Relaxed surfaces of ZnPbPdPt (Cmcm)

Miller indices refer to the conventional cell with roughly a = 3.6 Å, b = 19.1 Å, c = 4.1 Å. A slab's termination, or an adsorbate's site, needn't be the most stable one. Unless it was free, the lattice is the bulk crystal's, which may come from another functional.

A (010) slab (4 Pb, 4 Pd, 4 Pt and 4 Zn atoms), relaxed in r2SCAN:
16
Lattice="3.5849 0 0 0 4.1604 0 0 0 31.0972" pbc="T T F"
Pb 0 3.12 7.224
Pt 1.792 1.04 7.984
Zn 0 1.04 9.855
Pd 1.792 3.12 9.861
Pd 1.792 1.04 11.763
Zn 0 3.12 11.761
Pt 1.792 3.12 13.67
Pb 0 1.04 14.425
Pb 1.792 3.12 16.672
Pt 0 1.04 17.427
Zn 1.792 1.04 19.336
Pd 0 3.12 19.334
Pd 0 1.04 21.236
Zn 1.792 3.12 21.242
Pt 0 3.12 23.113
Pb 1.792 1.04 23.873
